Relaxed structures from a DFT study of the aqueous cleavage of the Si-O bond of Si(OSiH3)2(CH3)-OSiH3 (a cluster model of a low-k organosilicate) by acid hydrolysis with H3O⁺; 3 further explicit waters

They can include metastable forms and fragments. Learned potentials proposed many of the starting structures.

The reactants' complex (1 C, 21 H, 7 O and 4 Si atoms, charge +1, singlet), relaxed in B3LYP-D4 in a continuum of water:
33
pbc="F F F"
C -2.164 -2.025 -0.478
Si -0.845 -0.785 -0.177
O -0.049 -1.057 1.233
Si 0.652 -2.318 2.063
O -1.438 0.744 -0.094
Si -2.654 1.582 0.674
O 0.288 -0.785 -1.366
Si 0.368 -0.723 -3.028
O 2.146 1.986 0.417
O 0.426 2.475 -1.427
O 0.589 1.498 2.4
O 2.875 -0.407 -0.17
H -2.92 -1.99 0.322
H -1.74 -3.042 -0.511
H -2.667 -1.829 -1.439
H 1.351 -3.209 1.109
H 1.607 -1.727 3.024
H -0.401 -3.072 2.781
H -2.805 1.076 2.058
H -2.264 3.008 0.677
H -3.919 1.396 -0.073
H 1.682 -0.146 -3.38
H 0.247 -2.096 -3.567
H -0.733 0.122 -3.544
H 1.497 2.245 -0.334
H 1.567 1.843 1.252
H 2.512 1.059 0.172
H 0.304 0.593 2.16
H 0.124 3.396 -1.483
H -0.337 1.969 -1.08
H 1.025 1.414 3.262
H 3.602 -0.49 -0.806
H 2.073 -0.705 -0.646

The products' complex (1 C, 21 H, 7 O and 4 Si atoms, charge +1, singlet), relaxed in B3LYP-D4 in a continuum of water:
33
pbc="F F F"
C 2.171 -2.323 0.603
Si 1.048 -0.899 0.321
O -0.508 -1.398 0.095
Si -1.589 -2.441 0.828
O 1.022 0.149 1.585
Si 2.073 1.042 2.518
O -1.793 0.088 -1.858
Si -1.541 -0.082 -3.499
O 0.844 2.718 -0.772
O -1.667 1.085 1.919
O 1.474 0.038 -0.965
O -1.622 2.221 -0.377
H 2.197 -2.978 -0.283
H 3.196 -1.975 0.807
H 1.83 -2.919 1.464
H -2.942 -2.011 0.422
H -1.321 -3.82 0.36
H -1.424 -2.36 2.296
H 3.17 1.56 1.67
H 1.291 2.154 3.1
H 2.622 0.182 3.59
H -0.088 -0.122 -3.794
H -2.169 1.103 -4.12
H -2.178 -1.327 -3.99
H 1.175 1.807 -0.951
H 1.017 3.227 -1.58
H -1.675 1.825 0.571
H -0.761 0.718 1.966
H -1.749 1.676 2.685
H 1.632 -0.357 -1.837
H -1.328 -0.518 -1.237
H -1.773 1.441 -1.004
H -0.636 2.495 -0.533

An intermediate (1 C, 21 H, 7 O and 4 Si atoms, charge +1, singlet), relaxed in B3LYP-D4 in a continuum of water:
33
pbc="F F F"
C -0.152 -1.845 -1.314
Si -0.203 -0.31 -0.288
O 1.07 0.725 -0.328
Si 1.593 2.241 -0.7
O -1.267 -0.11 0.938
Si -1.332 0.066 2.574
O 1.01 -1.327 1.098
Si 2.595 -0.91 1.461
O -0.549 0.922 -3.872
O -1.282 0.64 -1.406
O -2.386 2.805 -0.505
O 0.089 -3.621 1.896
H -0.641 -2.67 -0.772
H -0.663 -1.714 -2.278
H 0.89 -2.144 -1.499
H 1.525 2.456 -2.166
H 0.748 3.25 -0.016
H 2.993 2.355 -0.238
H -1.33 -1.259 3.238
H -2.598 0.769 2.888
H -0.184 0.868 3.058
H 3.427 -0.92 0.239
H 2.627 0.418 2.106
H 3.079 -1.943 2.407
H 0.662 -2.227 1.409
H 0.136 1.608 -3.93
H -1.253 1.218 -4.472
H -1.728 1.483 -1.054
H -1.029 0.765 -2.381
H -1.745 3.3 0.032
H -3.123 2.617 0.097
H -0.565 -3.469 2.599
H -0.414 -4.035 1.176
